Relaxed surfaces of Pt4InSn3 (P63/mmc)

Miller indices refer to the conventional cell with roughly a = 8.2 Å, c = 5.5 Å. A slab's termination, or an adsorbate's site, needn't be the most stable one. Unless it was free, the lattice is the bulk crystal's, which may come from another functional.

A (10-10) slab (4 In, 16 Pt and 12 Sn atoms), relaxed in r2SCAN with the first 12 atoms held:
32
Lattice="5.4964 0 0 0 8.2565 0 0 0 27.4536" pbc="T T F"
Pt 0 0 11.937
Pt 2.748 0 11.937
Pt 0 4.128 11.937
Pt 2.748 4.128 11.937
Sn 1.374 2.056 13.133
Sn 1.374 6.2 13.133
In 4.122 0 14.32
Sn 4.122 4.128 14.33
Pt 0 2.064 15.512
Pt 2.748 2.064 15.512
Pt 0 6.192 15.512
Pt 2.748 6.192 15.512
Sn 4.122 0 7.424
In 4.122 4.128 7.409
Pt 0.016 2.056 8.441
Pt 2.732 2.056 8.441
Pt 0.016 6.2 8.441
Pt 2.732 6.2 8.441
Sn 1.374 4.128 9.541
In 1.374 0 9.559
Sn 4.122 2.052 10.772
Sn 4.122 6.205 10.772
Sn 1.374 0 16.658
In 1.374 4.128 16.704
Sn 4.122 2.076 17.895
Sn 4.122 6.18 17.895
Pt 2.757 0 18.982
Pt 5.488 0 18.982
Pt 2.764 4.128 19.047
Pt 5.48 4.128 19.047
Sn 1.374 2.056 20.098
Sn 1.374 6.2 20.098

A (21-30) slab (8 In, 32 Pt and 24 Sn atoms), relaxed in r2SCAN with the first 32 atoms held:
64
Lattice="5.4964 0 0 0 21.8447 0 0 0 27.4008" pbc="T T F"
In 4.122 10.922 11.215
Sn 4.122 21.839 11.208
Pt 0 8.582 11.666
Pt 2.748 8.582 11.666
Pt 0 19.504 11.666
Pt 2.748 19.504 11.666
In 1.374 6.241 12.116
Sn 1.374 17.17 12.123
Sn 4.122 3.91 12.565
Sn 4.122 14.82 12.575
Pt 0 1.56 13.017
Pt 2.748 1.56 13.017
Pt 0 12.483 13.017
Pt 2.748 12.483 13.017
Sn 1.374 10.145 13.459
Sn 1.374 21.056 13.469
Sn 4.122 7.796 13.911
In 4.122 18.724 13.918
Pt 0 5.461 14.368
Pt 2.748 5.461 14.368
Pt 0 16.384 14.368
Pt 2.748 16.384 14.368
Sn 1.374 3.127 14.826
In 1.374 14.043 14.819
Sn 4.122 0.777 15.278
Sn 4.122 11.712 15.267
Pt 0 9.362 15.72
Pt 2.748 9.362 15.72
Pt 0 20.284 15.72
Pt 2.748 20.284 15.72
Sn 1.374 7.013 16.172
Sn 1.374 17.947 16.161
Sn 4.122 20.918 7.362
Pt 2.755 18.639 7.711
Pt 5.49 18.639 7.711
Sn 1.374 16.411 8.174
In 4.122 2.983 8.769
Pt 0.023 0.684 9.002
Pt 2.725 0.684 9.002
In 1.374 20.212 9.379
Sn 4.122 17.925 9.876
Sn 4.122 6.934 10.066
Pt 0.018 4.654 10.388
Pt 2.73 4.654 10.388
Pt 2.76 15.632 10.372
Pt 5.485 15.632 10.372
Sn 1.374 2.317 10.727
Sn 1.374 13.313 10.793
In 4.122 4.565 16.571
Sn 4.122 15.619 16.627
Pt 0.021 2.283 17.034
Pt 2.727 2.283 17.034
Pt 2.768 13.291 17.025
Pt 5.477 13.291 17.025
Sn 1.374 11.005 17.36
In 1.374 21.837 17.555
Sn 4.122 19.53 17.976
Pt 2.765 17.213 18.368
Pt 5.479 17.213 18.368
Sn 1.374 14.914 18.694
Sn 4.122 1.42 19.174
Pt 2.754 21.017 19.698
Pt 5.491 21.017 19.698
Sn 1.374 18.776 20.098

A (11-20) slab (6 In, 24 Pt and 18 Sn atoms), relaxed in r2SCAN with the first 16 atoms held:
48
Lattice="5.4964 0 0 0 14.3007 0 0 0 24.6686" pbc="T T F"
Sn 1.374 1.196 11.298
Pt 0 3.575 11.306
Pt 2.748 3.575 11.306
Sn 4.122 5.954 11.314
Sn 1.374 8.347 11.314
Pt 0 10.726 11.306
Pt 2.748 10.726 11.306
Sn 4.122 13.104 11.298
Pt 0 0 13.37
Pt 2.748 0 13.37
Sn 4.122 2.393 13.37
In 1.374 4.767 13.37
Pt 0 7.15 13.37
Pt 2.748 7.15 13.37
In 4.122 9.534 13.37
Sn 1.374 11.908 13.37
Sn 1.374 1.286 7.209
Sn 4.122 5.883 7.176
Sn 1.374 8.418 7.176
Sn 4.122 13.015 7.209
Pt 0.007 3.6 7.286
Pt 2.741 3.6 7.286
Pt 2.755 10.701 7.286
Pt 5.489 10.701 7.286
Pt 0 0 9.217
Pt 2.748 0 9.217
In 4.122 2.383 9.234
Sn 1.374 4.762 9.241
Pt 0 7.15 9.216
Pt 2.748 7.15 9.216
Sn 4.122 9.539 9.241
In 1.374 11.918 9.234
Sn 1.374 1.219 15.431
Sn 4.122 5.972 15.42
Sn 1.374 8.329 15.42
Sn 4.122 13.082 15.431
Pt 2.753 3.603 15.463
Pt 5.492 3.603 15.463
Pt 0.005 10.698 15.463
Pt 2.744 10.698 15.463
Pt 0 0 17.345
Pt 2.748 0 17.345
Pt 0 7.15 17.362
Pt 2.748 7.15 17.362
In 4.122 2.313 17.481
Sn 1.374 4.839 17.495
Sn 4.122 9.462 17.495
In 1.374 11.988 17.481

A (30-31) slab (10 In, 40 Pt and 30 Sn atoms), relaxed in r2SCAN with the first 36 atoms held:
80
Lattice="8.2565 0 0 4.1283 17.9727 0 0 0 26.3669" pbc="T T F"
In 4.128 2.834 10.997
Sn 8.257 2.83 11.005
Sn 2.072 5.827 11.001
Sn 6.184 5.827 11.001
Pt 2.064 1.099 11.543
Pt 6.192 1.099 11.543
Pt 4.128 10.085 11.543
Pt 8.257 10.085 11.543
Sn 6.184 14.343 12.086
Sn 10.329 14.343 12.086
In 4.128 17.337 12.09
Sn 8.257 17.341 12.082
Pt 2.064 3.62 12.637
Pt 6.192 3.62 12.637
Pt 4.128 12.607 12.637
Pt 8.257 12.607 12.637
In 4.128 7.876 13.183
Sn 8.257 7.873 13.192
Sn 6.184 10.87 13.188
Sn 10.329 10.87 13.188
Pt 2.064 6.142 13.73
Pt 6.192 6.142 13.73
Pt 4.128 15.128 13.73
Pt 8.257 15.128 13.73
Sn 2.056 1.413 14.273
Sn 6.2 1.413 14.273
Sn 4.128 4.41 14.268
In 8.257 4.407 14.277
Pt 2.064 8.663 14.823
Pt 6.192 8.663 14.823
Pt 4.128 17.649 14.823
Pt 8.257 17.649 14.823
In 4.128 12.919 15.37
Sn 8.257 12.915 15.379
Sn 6.184 15.913 15.374
Sn 10.329 15.913 15.374
Pt 4.136 17.869 7.526
Pt 8.256 17.913 7.462
Sn 2.061 4.198 7.868
Sn 6.2 4.208 7.865
Pt 4.133 2.536 8.279
Pt 8.256 2.51 8.335
Pt 6.265 11.426 8.655
In 8.237 15.637 8.745
Sn 2.083 0.759 8.835
Sn 6.179 0.767 8.827
Sn 4.14 15.622 8.775
Pt 8.259 5.049 9.431
Pt 4.127 5.065 9.402
Pt 6.179 13.984 9.434
Pt 10.329 14.002 9.459
In 4.018 12.227 9.827
Sn 6.191 9.168 9.86
Sn 8.376 12.298 9.883
Sn 10.325 9.186 9.973
Pt 4.14 7.538 10.506
Pt 8.249 7.534 10.538
Pt 6.179 16.528 10.478
Pt 10.325 16.543 10.468
Pt 4.147 2.189 15.919
Pt 8.252 2.197 15.921
Pt 6.191 11.235 15.861
Pt 10.321 11.235 15.86
In 8.255 9.547 16.313
Sn 6.191 6.428 16.448
Sn 2.076 6.46 16.441
Sn 4.13 9.567 16.376
Pt 4.114 4.805 16.887
Pt 8.281 4.824 16.924
Pt 6.183 13.711 16.956
Pt 10.332 13.698 16.967
Sn 6.207 3.135 17.48
Sn 4.253 0.04 17.595
In 8.154 0.099 17.645
Sn 2.059 3.108 17.553
Pt 6.17 16.314 18.03
Pt 10.341 16.302 18.008
Sn 4.14 14.628 18.443
In 8.244 14.646 18.425
Pt 2.141 0.891 18.844
